Relaxed structures from a DFT study of gaseous Si(NH2)(NMe2)2; name: amidobis(dimethylamido)silicon

They can include metastable forms and fragments. An ion may have rearranged or come apart. Learned potentials proposed many of the starting structures.

The neutral form of Si(NH2)(NMe2)2 (4 C, 14 H, 3 N and 1 Si atoms, doublet), relaxed in ωB97X-D3(BJ):
22
pbc="F F F"
Si -0.091 -0.872 -0.543
N -1.5 -1.038 -1.54
H -1.848 -1.951 -1.787
H -1.635 -0.376 -2.29
C 0.931 1.743 -0.248
N 0.789 0.534 -1.034
C 1.646 0.496 -2.204
H 1.958 1.861 0.151
H 0.23 1.728 0.597
H 0.71 2.638 -0.861
H 1.509 -0.452 -2.747
H 2.717 0.577 -1.935
H 1.412 1.325 -2.9
C 0.434 -0.649 2.148
N -0.571 -0.668 1.103
C -1.931 -0.733 1.597
H 1.443 -0.629 1.708
H 0.367 -1.541 2.8
H 0.327 0.246 2.79
H -2.101 -1.637 2.214
H -2.635 -0.748 0.754
H -2.162 0.147 2.228

The cation of Si(NH2)(NMe2)2 (4 C, 14 H, 3 N and 1 Si atoms, charge +1, singlet), relaxed in ωB97X-D3(BJ):
22
pbc="F F F"
Si -0.392 -0.333 -0.483
N -1.314 -1.111 -1.617
H -1.86 -1.937 -1.421
H -1.389 -0.807 -2.577
C 1.319 1.798 -0.198
N 0.82 0.665 -0.991
C 1.479 0.522 -2.298
H 2.375 1.642 0.075
H 0.728 1.926 0.718
H 1.239 2.723 -0.789
H 1.113 -0.368 -2.827
H 2.565 0.413 -2.155
H 1.29 1.412 -2.919
C 0.289 -0.44 2.177
N -0.718 -0.581 1.116
C -2.04 -0.996 1.607
H 1.28 -0.232 1.752
H 0.351 -1.378 2.75
H 0.014 0.377 2.863
H -1.978 -1.99 2.077
H -2.77 -1.034 0.786
H -2.402 -0.273 2.353

The anion of Si(NH2)(NMe2)2 (4 C, 14 H, 3 N and 1 Si atoms, charge -1, singlet), relaxed in ωB97X-D3(BJ):
22
pbc="F F F"
Si -0.244 -0.999 -0.61
N -1.793 -0.392 -1.328
H -1.932 -0.666 -2.292
H -1.993 0.6 -1.231
C 0.663 1.703 -0.692
N 0.979 0.315 -0.899
C 2.007 0.129 -1.886
H 1.551 2.284 -0.355
H -0.113 1.793 0.086
H 0.288 2.21 -1.615
H 2.186 -0.949 -2.033
H 2.968 0.602 -1.581
H 1.747 0.563 -2.882
C 0.434 -0.475 2.046
N -0.66 -0.467 1.103
C -1.831 -1.081 1.686
H 1.327 -0.018 1.592
H 0.719 -1.503 2.379
H 0.176 0.097 2.963
H -1.655 -2.135 2.012
H -2.651 -1.092 0.953
H -2.171 -0.521 2.584
